Relaxed structures from a DFT study of Pb substituting for Cu at the Σ5 (310)[001] symmetric tilt grain boundary in fcc Cu; one Pb atom per 0.20 nm² of boundary, pulled along its normal at 0 K with the lateral lattice held, 40-site bicrystal 3.6 Å across at its narrowest with boundaries 12 Å apart

They can include metastable forms, forms that only their symmetry keeps from distorting, and reference structures, such as a clean host or a free molecule. Many lattices were held, and may come from another functional. Learned potentials proposed many of the starting structures, and made any amorphous part.

A periodic cell (38 Cu and 2 Pb atoms), relaxed in RPBE with the lattice held, which leaves a compressive stress of 0.7 GPa along z:
40
Lattice="3.6801 0 0 0 5.8187 0 0 0 24.6656" pbc="T T T"
Cu 0.918 1.095 0.001
Pb 2.758 4.8 0.004
Cu 0.918 3.17 1.352
Cu 2.757 1.47 1.804
Cu 0.918 5.563 2.381
Cu 2.758 3.801 3.019
Cu 0.917 2.026 3.581
Cu 2.757 0.303 4.138
Cu 0.917 4.376 4.708
Cu 2.757 2.611 5.317
Cu 0.917 0.866 5.888
Cu 2.757 4.945 6.449
Cu 0.917 3.2 7.02
Cu 2.757 1.436 7.63
Cu 0.917 5.508 8.199
Cu 2.757 3.786 8.756
Cu 0.917 2.01 9.32
Cu 2.757 0.25 9.956
Cu 0.917 4.344 10.534
Cu 2.758 2.643 10.986
Pb 0.917 1.014 12.335
Cu 2.757 4.718 12.336
Cu 2.757 2.643 13.685
Cu 0.918 4.342 14.138
Cu 2.758 0.248 14.712
Cu 0.917 2.009 15.351
Cu 2.758 3.786 15.916
Cu 0.918 5.509 16.472
Cu 2.758 1.435 17.04
Cu 0.918 3.199 17.65
Cu 2.758 4.946 18.222
Cu 0.918 0.866 18.782
Cu 2.758 2.612 19.352
Cu 0.918 4.376 19.962
Cu 2.757 0.304 20.532
Cu 0.917 2.027 21.09
Cu 2.757 3.803 21.651
Cu 0.918 5.563 22.289
Cu 2.757 1.471 22.866
Cu 0.917 3.172 23.319

A periodic cell (38 Cu and 2 Pb atoms), relaxed in RPBE with the lattice held, which leaves a tensile stress of 2.9 GPa along z:
40
Lattice="3.6801 0 0 0 5.8187 0 0 0 25.384" pbc="T T T"
Cu 0.922 1.085 0.001
Cu 0.921 3.132 1.419
Cu 2.761 1.423 1.886
Cu 0.922 5.528 2.48
Cu 2.762 3.771 3.124
Cu 0.921 2.005 3.695
Cu 2.761 0.283 4.271
Cu 0.921 4.361 4.855
Cu 2.762 2.604 5.474
Cu 0.921 0.865 6.055
Cu 2.761 4.948 6.635
Cu 0.921 3.209 7.217
Cu 2.761 1.452 7.836
Cu 0.922 5.53 8.42
Cu 2.762 3.808 8.996
Cu 0.921 2.043 9.566
Cu 2.762 0.285 10.21
Cu 0.922 4.39 10.805
Cu 2.762 2.682 11.271
Pb 0.922 1.054 12.688
Cu 2.762 4.724 12.696
Cu 2.762 2.675 14.111
Cu 0.922 4.384 14.578
Cu 2.762 0.279 15.17
Cu 0.922 2.036 15.817
Cu 2.762 3.803 16.387
Cu 0.922 5.525 16.962
Cu 2.762 1.447 17.546
Cu 0.922 3.205 18.165
Cu 2.762 4.944 18.747
Cu 0.922 0.861 19.326
Cu 2.762 2.6 19.908
Cu 0.922 4.357 20.528
Cu 2.762 0.279 21.111
Cu 0.922 2.002 21.687
Cu 2.762 3.768 22.257
Cu 0.922 5.526 22.903
Cu 2.762 1.42 23.496
Cu 0.921 3.129 23.962
Pb 2.762 4.755 25.381

A periodic cell (38 Cu and 2 Pb atoms), relaxed in RPBE with the lattice held, which leaves a tensile stress of 5.5 GPa along z:
40
Lattice="3.6801 0 0 0 5.8187 0 0 0 26.1024" pbc="T T T"
Cu 0.919 1.113 0.001
Pb 2.759 4.726 -0.002
Cu 0.919 3.11 1.519
Cu 2.759 1.389 1.978
Cu 0.919 5.504 2.598
Cu 2.759 3.75 3.246
Cu 0.919 1.988 3.823
Cu 2.759 0.269 4.412
Cu 0.919 4.349 5.01
Cu 2.759 2.599 5.636
Cu 0.919 0.864 6.229
Cu 2.759 4.951 6.821
Cu 0.919 3.217 7.414
Cu 2.76 1.466 8.04
Cu 0.919 5.547 8.639
Cu 2.759 3.828 9.227
Cu 0.919 2.067 9.804
Cu 2.759 0.313 10.452
Cu 0.919 4.427 11.073
Cu 2.759 2.707 11.531
Pb 0.918 1.087 13.047
Cu 2.759 4.701 13.056
Cu 2.759 2.702 14.57
Cu 0.918 4.423 15.03
Cu 2.759 0.309 15.648
Cu 0.919 2.064 16.298
Cu 2.759 3.825 16.875
Cu 0.918 5.545 17.463
Cu 2.759 1.464 18.062
Cu 0.919 3.216 18.688
Cu 2.759 4.95 19.28
Cu 0.919 0.863 19.873
Cu 2.759 2.598 20.465
Cu 0.919 4.349 21.091
Cu 2.759 0.268 21.689
Cu 0.919 1.988 22.278
Cu 2.759 3.749 22.856
Cu 0.919 5.502 23.504
Cu 2.759 1.389 24.124
Cu 0.919 3.109 24.583

A periodic cell (38 Cu and 2 Pb atoms), relaxed in RPBE with the lattice held, which leaves a tensile stress of 7.5 GPa along z:
40
Lattice="3.6801 0 0 0 5.8187 0 0 0 26.8208" pbc="T T T"
Pb 2.756 4.712 -0.001
Cu 0.917 3.102 1.635
Cu 2.757 1.369 2.074
Cu 0.917 5.486 2.732
Cu 2.757 3.735 3.376
Cu 0.917 1.977 3.957
Cu 2.757 0.26 4.556
Cu 0.917 4.342 5.17
Cu 2.757 2.598 5.799
Cu 0.917 0.867 6.401
Cu 2.757 4.957 7.005
Cu 0.917 3.226 7.607
Cu 2.757 1.482 8.235
Cu 0.917 5.563 8.849
Cu 2.757 3.846 9.449
Cu 0.917 2.089 10.03
Cu 2.757 0.338 10.673
Cu 0.917 4.455 11.332
Cu 2.757 2.721 11.772
Pb 0.917 1.107 13.404
Cu 2.757 4.645 13.417
Cu 2.757 2.711 15.046
Cu 0.917 4.445 15.486
Cu 2.756 0.329 16.14
Cu 0.916 2.081 16.787
Cu 2.756 3.839 17.368
Cu 0.916 5.557 17.967
Cu 2.756 1.475 18.58
Cu 0.916 3.221 19.209
Cu 2.756 4.952 19.811
Cu 0.916 0.863 20.415
Cu 2.756 2.594 21.017
Cu 0.916 4.34 21.645
Cu 2.756 0.259 22.259
Cu 0.916 1.976 22.858
Cu 2.756 3.734 23.438
Cu 0.916 5.486 24.085
Cu 2.756 1.37 24.74
Cu 0.916 3.104 25.18
Cu 0.916 1.175 26.815

A periodic cell (38 Cu and 2 Pb atoms), relaxed in RPBE with the lattice held, which leaves a tensile stress of 8.7 GPa along z:
40
Lattice="3.6801 0 0 0 5.8187 0 0 0 27.5393" pbc="T T T"
Pb 2.755 4.715 0.007
Cu 0.914 3.091 1.768
Cu 2.754 1.347 2.193
Cu 0.915 5.459 2.891
Cu 2.755 3.711 3.52
Cu 0.915 1.956 4.104
Cu 2.755 0.241 4.713
Cu 0.915 4.322 5.339
Cu 2.755 2.583 5.965
Cu 0.915 0.854 6.574
Cu 2.756 4.946 7.188
Cu 0.916 3.216 7.796
Cu 2.756 1.478 8.424
Cu 0.916 5.558 9.05
Cu 2.756 3.844 9.657
Cu 0.916 2.089 10.241
Cu 2.756 0.34 10.874
Cu 0.916 4.454 11.569
Cu 2.756 2.71 11.992
Pb 0.915 1.101 13.764
Cu 2.751 4.538 13.771
Cu 2.756 2.71 15.544
Cu 0.916 4.457 15.963
Cu 2.755 0.345 16.659
Cu 0.915 2.096 17.293
Cu 2.755 3.853 17.876
Cu 0.915 5.569 18.484
Cu 2.755 1.489 19.109
Cu 0.915 3.231 19.737
Cu 2.755 4.962 20.345
Cu 0.915 0.871 20.957
Cu 2.755 2.602 21.566
Cu 0.915 4.344 22.194
Cu 2.755 0.263 22.819
Cu 0.915 1.98 23.426
Cu 2.755 3.737 24.01
Cu 0.915 5.488 24.647
Cu 2.755 1.374 25.338
Cu 0.915 3.121 25.757
Cu 0.918 1.277 27.51

A periodic cell (38 Cu and 2 Pb atoms), relaxed in RPBE with the lattice held, which leaves a tensile stress of 9.5 GPa along z:
40
Lattice="3.6801 0 0 0 5.8187 0 0 0 28.2577" pbc="T T T"
Pb 2.769 4.724 -0.001
Cu 0.927 3.102 1.907
Cu 2.767 1.352 2.338
Cu 0.927 5.458 3.059
Cu 2.766 3.712 3.671
Cu 0.927 1.96 4.258
Cu 2.767 0.244 4.877
Cu 0.926 4.321 5.509
Cu 2.766 2.586 6.135
Cu 0.926 0.857 6.748
Cu 2.766 4.95 7.368
Cu 0.926 3.22 7.981
Cu 2.766 1.485 8.607
Cu 0.926 5.563 9.239
Cu 2.766 3.846 9.858
Cu 0.926 2.094 10.446
Cu 2.766 0.348 11.059
Cu 0.926 4.455 11.778
Cu 2.766 2.704 12.208
Pb 0.924 1.099 14.129
Cu 2.762 4.421 14.116
Cu 2.763 2.718 16.038
Cu 0.923 4.469 16.466
Cu 2.763 0.363 17.187
Cu 0.923 2.11 17.8
Cu 2.763 3.862 18.387
Cu 0.923 5.578 19.006
Cu 2.763 1.501 19.638
Cu 0.923 3.236 20.264
Cu 2.763 4.966 20.877
Cu 0.923 0.874 21.496
Cu 2.763 2.604 22.11
Cu 0.923 4.339 22.736
Cu 2.763 0.262 23.368
Cu 0.923 1.978 23.986
Cu 2.763 3.731 24.574
Cu 0.923 5.478 25.188
Cu 2.762 1.37 25.908
Cu 0.923 3.122 26.335
Cu 0.939 1.402 28.238

A periodic cell (38 Cu and 2 Pb atoms), relaxed in RPBE with the lattice held, which leaves a tensile stress of 7.3 GPa along z:
40
Lattice="3.6801 0 0 0 5.8187 0 0 0 28.9761" pbc="T T T"
Cu 0.971 3.08 1.727
Cu 2.811 1.372 2.41
Cu 0.971 5.448 2.992
Cu 2.811 3.723 3.532
Cu 0.971 1.98 4.173
Cu 2.811 0.23 4.784
Cu 0.971 4.31 5.384
Cu 2.811 2.582 5.999
Cu 0.971 0.845 6.614
Cu 2.811 4.928 7.215
Cu 0.971 3.199 7.822
Cu 2.811 1.473 8.429
Cu 0.971 5.548 9.043
Cu 2.811 3.802 9.664
Cu 0.97 2.054 10.29
Cu 2.811 0.333 10.813
Cu 0.971 4.402 11.42
Cu 2.81 2.708 12.066
Pb 0.951 1.528 14.47
Cu 2.787 3.664 14.483
Cu 2.813 2.698 16.893
Cu 0.973 4.393 17.538
Cu 2.813 0.324 18.146
Cu 0.972 2.045 18.669
Cu 2.813 3.792 19.294
Cu 0.973 5.539 19.916
Cu 2.812 1.465 20.53
Cu 0.972 3.19 21.137
Cu 2.812 4.919 21.744
Cu 0.972 0.837 22.345
Cu 2.812 2.574 22.959
Cu 0.972 4.302 23.574
Cu 2.812 0.223 24.175
Cu 0.972 1.972 24.786
Cu 2.812 3.716 25.426
Cu 0.972 5.44 25.966
Cu 2.813 1.365 26.55
Cu 0.972 3.074 27.23
Cu 2.815 2.317 28.967
Pb 2.758 5.157 28.972

A periodic cell (38 Cu and 2 Pb atoms), relaxed in RPBE with the lattice held, which leaves a tensile stress of 9.6 GPa along z:
40
Lattice="3.6801 0 0 0 5.8187 0 0 0 28.6169" pbc="T T T"
Pb 2.772 4.715 0.001
Cu 0.927 3.111 1.979
Cu 2.766 1.361 2.426
Cu 0.927 5.463 3.144
Cu 2.767 3.719 3.747
Cu 0.926 1.969 4.338
Cu 2.767 0.25 4.96
Cu 0.927 4.327 5.593
Cu 2.768 2.594 6.218
Cu 0.928 0.864 6.833
Cu 2.767 4.956 7.453
Cu 0.927 3.227 8.068
Cu 2.768 1.495 8.692
Cu 0.928 5.571 9.326
Cu 2.767 3.853 9.949
Cu 0.927 2.103 10.541
Cu 2.768 0.361 11.139
Cu 0.927 4.461 11.856
Cu 2.768 2.713 12.311
Pb 0.928 1.111 14.307
Cu 2.779 4.343 14.311
Cu 2.766 2.709 16.299
Cu 0.925 4.459 16.748
Cu 2.766 0.358 17.465
Cu 0.925 2.102 18.067
Cu 2.765 3.853 18.658
Cu 0.925 5.572 19.28
Cu 2.765 1.496 19.914
Cu 0.925 3.229 20.539
Cu 2.765 4.959 21.153
Cu 0.926 0.868 21.773
Cu 2.765 2.597 22.388
Cu 0.925 4.331 23.013
Cu 2.765 0.255 23.646
Cu 0.925 1.974 24.269
Cu 2.765 3.724 24.859
Cu 0.925 5.467 25.461
Cu 2.765 1.366 26.18
Cu 0.925 3.115 26.628
Cu 0.951 1.469 28.611

A periodic cell (38 Cu and 2 Pb atoms), relaxed in RPBE with the lattice held, which leaves a tensile stress of 9.6 GPa along z:
40
Lattice="3.6801 0 0 0 5.8187 0 0 0 28.7965" pbc="T T T"
Pb 2.773 4.687 0.008
Cu 0.932 3.11 2.022
Cu 2.772 1.362 2.481
Cu 0.932 5.461 3.196
Cu 2.772 3.72 3.791
Cu 0.932 1.97 4.385
Cu 2.772 0.251 5.009
Cu 0.931 4.328 5.641
Cu 2.772 2.596 6.266
Cu 0.931 0.867 6.881
Cu 2.772 4.959 7.5
Cu 0.932 3.231 8.116
Cu 2.771 1.499 8.74
Cu 0.931 5.575 9.373
Cu 2.772 3.855 9.997
Cu 0.931 2.106 10.591
Cu 2.772 0.366 11.184
Cu 0.932 4.463 11.895
Cu 2.771 2.718 12.364
Pb 0.928 1.138 14.395
Cu 2.738 4.297 14.407
Cu 2.77 2.705 16.43
Cu 0.931 4.453 16.891
Cu 2.771 0.355 17.604
Cu 0.931 2.096 18.2
Cu 2.77 3.848 18.794
Cu 0.931 5.567 19.416
Cu 2.771 1.492 20.049
Cu 0.931 3.224 20.673
Cu 2.771 4.955 21.288
Cu 0.93 0.864 21.907
Cu 2.77 2.594 22.522
Cu 0.931 4.326 23.147
Cu 2.77 0.25 23.78
Cu 0.93 1.97 24.402
Cu 2.771 3.721 24.997
Cu 0.931 5.462 25.593
Cu 2.77 1.365 26.304
Cu 0.931 3.11 26.766
Cu 0.94 1.516 28.792
